Relaxed structures: R-3m NaErS2(0001) on P63mc ZnO(0001)A

6 cells of NaErS2(0001) on 8 of ZnO(0001)A, with [1-100] along [11-20]; the film is strained by −4.7% and −4.7% in the plane and +3.7% along its normal. The learned potential PET-MAD placed the film on the substrate, for up to three pairs of terminations. DFT then relaxed up to 6 Å on each side of the interface, with the rest of the substrate held and the rest of the film rigid, and the same atoms of each slab alone.

The interface (18 Er, 18 Na, 72 O, 36 S and 72 Zn atoms), relaxed in r2SCAN+rVV10:
216
Lattice="6.4641 0 0 0 11.1961 0 0 0 56" pbc="T T F"
Zn 4.852 2.805 6.519
Zn 1.62 8.403 6.519
O 1.618 0.936 7.435
O 4.848 1.049 7.351
O 3.323 3.683 7.355
O 6.37 3.686 7.353
O 4.85 6.534 7.435
O 1.616 6.647 7.351
O 0.091 9.281 7.355
O 3.138 9.284 7.353
Zn 1.617 4.669 7.756
Zn 4.849 10.267 7.756
Zn 0.112 1.801 8.127
Zn 3.119 1.805 8.125
Zn 4.846 4.797 8.13
Zn 3.344 7.399 8.127
Zn 6.351 7.403 8.125
Zn 1.614 10.395 8.13
O 1.617 4.664 9.83
O 4.849 10.262 9.83
O 3.227 1.868 10.073
O 6.459 1.868 10.072
O 4.847 4.663 10.074
O 3.227 7.466 10.072
O 6.46 7.466 10.073
O 1.615 10.261 10.074
Zn 4.846 0.889 10.62
Zn 0.038 3.752 10.622
Zn 3.193 3.752 10.623
Zn 1.614 6.487 10.62
Zn 3.27 9.35 10.622
Zn 6.425 9.35 10.623
Zn 1.614 0.933 10.665
Zn 4.846 6.531 10.665
O 1.616 0.933 12.607
O 4.848 0.933 12.607
O 0 3.732 12.607
O 3.232 3.732 12.607
O 1.616 6.531 12.607
O 4.848 6.531 12.607
O 0 9.33 12.607
O 3.232 9.33 12.607
Zn 0 1.866 13.232
Zn 3.232 1.866 13.232
Zn 1.616 4.665 13.232
Zn 4.848 4.665 13.232
Zn 0 7.464 13.232
Zn 3.232 7.464 13.232
Zn 1.616 10.263 13.232
Zn 4.848 10.263 13.232
O 0 1.866 15.208
O 3.232 1.866 15.208
O 1.616 4.665 15.208
O 4.848 4.665 15.208
O 0 7.464 15.208
O 3.232 7.464 15.208
O 1.616 10.263 15.208
O 4.848 10.263 15.208
Zn 1.616 0.933 15.833
Zn 4.848 0.933 15.833
Zn 0 3.732 15.833
Zn 3.232 3.732 15.833
Zn 1.616 6.531 15.833
Zn 4.848 6.531 15.833
Zn 0 9.33 15.833
Zn 3.232 9.33 15.833
O 1.616 0.933 17.809
O 4.848 0.933 17.809
O 0 3.732 17.809
O 3.232 3.732 17.809
O 1.616 6.531 17.809
O 4.848 6.531 17.809
O 0 9.33 17.809
O 3.232 9.33 17.809
Zn 0 1.866 18.434
Zn 3.232 1.866 18.434
Zn 1.616 4.665 18.434
Zn 4.848 4.665 18.434
Zn 0 7.464 18.434
Zn 3.232 7.464 18.434
Zn 1.616 10.263 18.434
Zn 4.848 10.263 18.434
O 0 1.866 20.41
O 3.232 1.866 20.41
O 1.616 4.665 20.41
O 4.848 4.665 20.41
O 0 7.464 20.41
O 3.232 7.464 20.41
O 1.616 10.263 20.41
O 4.848 10.263 20.41
Zn 1.616 0.933 21.035
Zn 4.848 0.933 21.035
Zn 0 3.732 21.035
Zn 3.232 3.732 21.035
Zn 1.616 6.531 21.035
Zn 4.848 6.531 21.035
Zn 0 9.33 21.035
Zn 3.232 9.33 21.035
O 1.616 0.933 23.011
O 4.848 0.933 23.011
O 0 3.732 23.011
O 3.232 3.732 23.011
O 1.616 6.531 23.011
O 4.848 6.531 23.011
O 0 9.33 23.011
O 3.232 9.33 23.011
Zn 0 1.866 23.636
Zn 3.232 1.866 23.636
Zn 1.616 4.665 23.636
Zn 4.848 4.665 23.636
Zn 0 7.464 23.636
Zn 3.232 7.464 23.636
Zn 1.616 10.263 23.636
Zn 4.848 10.263 23.636
O 0.056 1.946 25.577
O 1.579 4.703 25.593
O 4.822 4.699 25.596
O 6.461 7.428 25.598
O 3.254 7.496 25.6
O 1.564 10.241 25.599
O 4.846 10.19 25.575
O 3.267 1.819 25.674
Zn 5.044 0.815 26.117
Zn 1.548 0.875 26.194
Zn 3.191 3.825 26.203
Zn 6.441 3.808 26.306
Zn 1.643 6.571 26.283
Zn 4.84 6.559 26.283
Zn 3.206 9.348 26.315
Zn 6.436 9.259 26.325
Zn 3.407 1.681 27.872
O 5.078 0.909 28.081
O 3.2 3.587 28.147
O 6.29 3.795 28.23
O 1.737 6.706 28.197
O 6.442 9.206 28.24
O 3.094 9.455 28.228
O 1.631 0.969 28.251
O 4.832 6.539 28.289
Zn 0.003 1.985 28.801
Zn 4.681 4.661 28.82
Zn 0.064 7.393 28.847
Zn 3.28 7.64 28.849
Zn 1.469 10.253 28.846
Na 1.55 4.797 29.131
Na 4.827 10.283 29.301
Na 2.638 2.497 30.022
S 0.432 2.603 31.248
S 3.788 4.524 31.213
S 0.488 6.4 31.184
S 3.783 8.224 31.201
S 0.567 10.152 31.218
S 3.784 0.714 31.372
Er 1.618 8.242 32.726
Er 1.575 4.536 32.771
Er 4.838 6.385 32.79
Er 4.865 10.07 32.832
Er 1.605 0.744 32.866
Er 4.815 2.622 32.869
S 2.672 6.369 34.335
S 5.909 0.758 34.422
S 2.645 2.678 34.377
S 5.92 4.514 34.369
S 5.946 8.213 34.37
S 2.69 10.063 34.388
Na 3.758 0.766 36.197
Na 0.526 2.632 36.197
Na 3.758 4.498 36.197
Na 0.526 6.364 36.197
Na 3.758 8.23 36.197
Na 0.526 10.096 36.197
S 1.604 0.766 38.014
S 4.836 2.632 38.014
S 1.604 4.498 38.014
S 4.836 6.364 38.014
S 1.604 8.23 38.014
S 4.836 10.096 38.014
Er 5.914 0.766 39.591
Er 2.682 2.632 39.591
Er 5.914 4.498 39.591
Er 2.682 6.364 39.591
Er 5.914 8.23 39.591
Er 2.682 10.096 39.591
S 3.759 0.766 41.167
S 0.527 2.632 41.167
S 3.759 4.498 41.167
S 0.527 6.364 41.167
S 3.759 8.23 41.167
S 0.527 10.096 41.167
Na 1.604 0.766 42.984
Na 4.836 2.632 42.984
Na 1.604 4.498 42.984
Na 4.836 6.364 42.984
Na 1.604 8.23 42.984
Na 4.836 10.096 42.984
S 5.921 0.766 44.783
S 2.673 2.632 44.796
S 5.921 4.498 44.783
S 2.673 6.364 44.796
S 5.921 8.23 44.783
S 2.673 10.097 44.796
Er 3.774 0.763 46.392
Er 0.512 2.629 46.396
Er 3.774 4.495 46.392
Er 0.512 6.361 46.396
Er 3.774 8.227 46.392
Er 0.512 10.093 46.396
S 1.582 0.765 48.014
S 4.86 2.632 47.987
S 1.582 4.497 48.014
S 4.86 6.364 47.987
S 1.582 8.229 48.014
S 4.86 10.096 47.987
Na 2.705 2.63 49.443
Na 2.705 6.362 49.443
Na 2.705 10.094 49.443

The strained slab of R-3m NaErS2(0001) alone (18 Er, 18 Na and 36 S atoms), relaxed in r2SCAN+rVV10:
72
Lattice="6.4641 0 0 0 11.1961 0 0 0 33.6" pbc="T T F"
Na 4.93 10.098 6.931
Na 2.655 2.56 7.055
Na 2.656 6.439 7.054
S 3.782 0.722 8.505
S 0.496 2.627 8.493
S 3.77 4.5 8.454
S 0.496 6.373 8.492
S 3.782 8.278 8.505
S 0.525 10.098 8.53
Er 1.583 4.5 10.049
Er 1.591 8.235 10.05
Er 1.591 0.764 10.05
Er 4.846 2.633 10.055
Er 4.846 6.366 10.054
Er 4.855 10.098 10.178
S 2.686 2.636 11.618
S 5.906 4.5 11.627
S 2.687 6.363 11.618
S 5.919 0.793 11.664
S 5.919 8.207 11.664
S 2.663 10.098 11.656
Na 3.759 0.768 13.464
Na 0.527 2.634 13.464
Na 3.759 4.5 13.464
Na 0.527 6.366 13.464
Na 3.759 8.232 13.464
Na 0.527 10.098 13.464
S 1.604 0.768 15.281
S 4.836 2.634 15.281
S 1.604 4.5 15.281
S 4.836 6.366 15.281
S 1.604 8.232 15.281
S 4.836 10.098 15.281
Er 5.915 0.768 16.858
Er 2.683 2.634 16.858
Er 5.915 4.5 16.858
Er 2.683 6.366 16.858
Er 5.915 8.232 16.858
Er 2.683 10.098 16.858
S 3.759 0.768 18.434
S 0.527 2.634 18.434
S 3.759 4.5 18.434
S 0.527 6.366 18.434
S 3.759 8.232 18.434
S 0.527 10.098 18.434
Na 1.604 0.768 20.251
Na 4.836 2.634 20.251
Na 1.604 4.5 20.251
Na 4.836 6.366 20.251
Na 1.604 8.232 20.251
Na 4.836 10.098 20.251
S 5.921 0.767 22.05
S 5.921 4.499 22.05
S 5.921 8.232 22.05
S 2.674 2.634 22.064
S 2.674 6.366 22.064
S 2.674 10.098 22.064
Er 3.774 0.765 23.659
Er 0.513 2.631 23.663
Er 3.774 4.497 23.659
Er 0.513 6.363 23.663
Er 3.774 8.229 23.659
Er 0.513 10.095 23.663
S 1.582 0.767 25.281
S 4.861 2.634 25.255
S 1.582 4.499 25.281
S 4.861 6.366 25.255
S 1.582 8.231 25.281
S 4.861 10.098 25.255
Na 2.705 2.632 26.71
Na 2.705 6.364 26.71
Na 2.705 10.096 26.71

The interface (18 Er, 18 Na, 72 O, 36 S and 72 Zn atoms), relaxed in r2SCAN+rVV10:
216
Lattice="6.4641 0 0 0 11.1961 0 0 0 57.6" pbc="T T F"
O 1.612 0.902 6.705
O 6.432 3.749 6.711
O 3.259 3.75 6.709
O 4.845 6.5 6.705
O 0.027 9.348 6.709
O 3.2 9.347 6.711
Zn 4.846 4.667 7.215
Zn 1.614 10.265 7.215
Zn 0.236 2.005 7.287
Zn 2.99 2.005 7.284
Zn 1.613 4.393 7.277
Zn 3.468 7.602 7.287
Zn 6.222 7.603 7.284
Zn 4.845 9.991 7.277
O 3.242 1.861 9.223
O 6.452 1.861 9.227
O 1.615 4.678 9.22
O 0.01 7.459 9.223
O 3.22 7.459 9.227
O 4.848 10.276 9.22
O 4.847 4.666 9.264
O 1.615 10.264 9.264
Zn 1.615 0.912 9.863
Zn 4.846 0.931 9.866
Zn 3.249 3.742 9.861
Zn 6.445 3.743 9.862
Zn 1.614 6.529 9.866
Zn 4.847 6.51 9.863
Zn 0.017 9.341 9.861
Zn 3.213 9.341 9.862
O 1.616 0.933 11.832
O 4.848 0.933 11.832
O 0 3.732 11.832
O 3.232 3.732 11.832
O 1.616 6.531 11.832
O 4.848 6.531 11.832
O 0 9.33 11.832
O 3.232 9.33 11.832
Zn 0 1.866 12.458
Zn 3.232 1.866 12.458
Zn 1.616 4.665 12.458
Zn 4.848 4.665 12.458
Zn 0 7.464 12.458
Zn 3.232 7.464 12.458
Zn 1.616 10.263 12.458
Zn 4.848 10.263 12.458
O 0 1.866 14.433
O 3.232 1.866 14.433
O 1.616 4.665 14.433
O 4.848 4.665 14.433
O 0 7.464 14.433
O 3.232 7.464 14.433
O 1.616 10.263 14.433
O 4.848 10.263 14.433
Zn 1.616 0.933 15.059
Zn 4.848 0.933 15.059
Zn 0 3.732 15.059
Zn 3.232 3.732 15.059
Zn 1.616 6.531 15.059
Zn 4.848 6.531 15.059
Zn 0 9.33 15.059
Zn 3.232 9.33 15.059
O 1.616 0.933 17.034
O 4.848 0.933 17.034
O 0 3.732 17.034
O 3.232 3.732 17.034
O 1.616 6.531 17.034
O 4.848 6.531 17.034
O 0 9.33 17.034
O 3.232 9.33 17.034
Zn 0 1.866 17.66
Zn 3.232 1.866 17.66
Zn 1.616 4.665 17.66
Zn 4.848 4.665 17.66
Zn 0 7.464 17.66
Zn 3.232 7.464 17.66
Zn 1.616 10.263 17.66
Zn 4.848 10.263 17.66
O 0 1.866 19.635
O 3.232 1.866 19.635
O 1.616 4.665 19.635
O 4.848 4.665 19.635
O 0 7.464 19.635
O 3.232 7.464 19.635
O 1.616 10.263 19.635
O 4.848 10.263 19.635
Zn 1.616 0.933 20.261
Zn 4.848 0.933 20.261
Zn 0 3.732 20.261
Zn 3.232 3.732 20.261
Zn 1.616 6.531 20.261
Zn 4.848 6.531 20.261
Zn 0 9.33 20.261
Zn 3.232 9.33 20.261
O 1.616 0.933 22.236
O 4.848 0.933 22.236
O 0 3.732 22.236
O 3.232 3.732 22.236
O 1.616 6.531 22.236
O 4.848 6.531 22.236
O 0 9.33 22.236
O 3.232 9.33 22.236
Zn 0 1.866 22.861
Zn 3.232 1.866 22.861
Zn 1.616 4.665 22.861
Zn 4.848 4.665 22.861
Zn 0 7.464 22.861
Zn 3.232 7.464 22.861
Zn 1.616 10.263 22.861
Zn 4.848 10.263 22.861
O 4.846 4.634 24.806
O 4.847 10.25 24.808
O 1.615 10.345 24.848
O 3.246 1.829 24.862
O 6.448 1.83 24.864
O 1.615 4.735 24.861
O 3.245 7.435 24.852
O 6.447 7.434 24.853
Zn 0.003 3.717 25.372
Zn 3.227 3.715 25.373
Zn 0.005 9.326 25.364
Zn 3.225 9.327 25.367
Zn 4.846 0.873 25.533
Zn 4.845 6.468 25.5
Zn 1.615 6.613 25.534
Zn 1.615 1.012 25.554
O 0.093 3.718 27.331
O 3.133 3.71 27.331
O 0.101 9.338 27.307
O 3.128 9.339 27.31
O 4.845 0.688 27.511
O 4.842 6.245 27.453
O 1.613 1.093 27.694
Zn 1.617 4.775 27.675
O 1.614 6.676 27.65
Zn 1.614 10.384 27.692
Zn 4.843 4.39 28.036
Zn 3.386 7.518 28.124
Zn 6.303 7.514 28.114
Zn 4.848 10.005 28.057
Zn 3.387 1.931 28.19
Zn 6.303 1.935 28.173
O 4.849 8.359 29.13
O 4.848 2.782 29.293
Na 4.905 1.086 31.075
Na 4.905 4.361 31.113
Na 4.934 8.323 31.251
S 2.772 0.871 32.695
S 2.767 4.568 32.708
S 6.029 6.398 32.676
S 2.75 8.314 32.701
S 6.031 10.239 32.672
S 6.064 2.715 32.78
Er 3.846 6.446 34.239
Er 0.627 8.318 34.221
Er 3.848 10.188 34.231
Er 0.654 0.846 34.285
Er 3.856 2.718 34.282
Er 0.652 4.59 34.289
S 4.941 0.838 35.848
S 1.704 6.472 35.841
S 4.944 8.318 35.814
S 1.708 10.162 35.837
S 1.712 2.717 35.873
S 4.94 4.596 35.851
Na 2.786 0.852 37.661
Na 6.018 2.718 37.661
Na 2.786 4.584 37.661
Na 6.018 6.45 37.661
Na 2.786 8.316 37.661
Na 6.018 10.182 37.661
S 0.631 0.852 39.478
S 3.863 2.718 39.478
S 0.631 4.584 39.478
S 3.863 6.45 39.478
S 0.631 8.316 39.478
S 3.863 10.182 39.478
Er 4.942 0.852 41.055
Er 1.71 2.718 41.055
Er 4.942 4.584 41.055
Er 1.71 6.45 41.055
Er 4.942 8.316 41.055
Er 1.71 10.182 41.055
S 2.786 0.852 42.631
S 6.018 2.718 42.631
S 2.786 4.584 42.631
S 6.018 6.45 42.631
S 2.786 8.316 42.631
S 6.018 10.182 42.631
Na 0.631 0.852 44.448
Na 3.863 2.718 44.448
Na 0.631 4.584 44.448
Na 3.863 6.45 44.448
Na 0.631 8.316 44.448
Na 3.863 10.182 44.448
S 1.716 2.718 46.247
S 1.716 6.45 46.247
S 1.716 10.182 46.247
S 4.933 0.853 46.26
S 4.933 4.585 46.26
S 4.933 8.317 46.26
Er 2.772 0.849 47.86
Er 6.033 2.715 47.856
Er 2.772 4.581 47.86
Er 6.033 6.447 47.856
Er 2.772 8.313 47.86
Er 6.033 10.18 47.856
S 0.656 0.852 49.452
S 3.841 2.717 49.478
S 0.656 4.584 49.452
S 3.841 6.449 49.478
S 0.656 8.316 49.452
S 3.841 10.181 49.478
Na 4.964 0.85 50.907
Na 4.964 4.582 50.907
Na 4.964 8.314 50.907
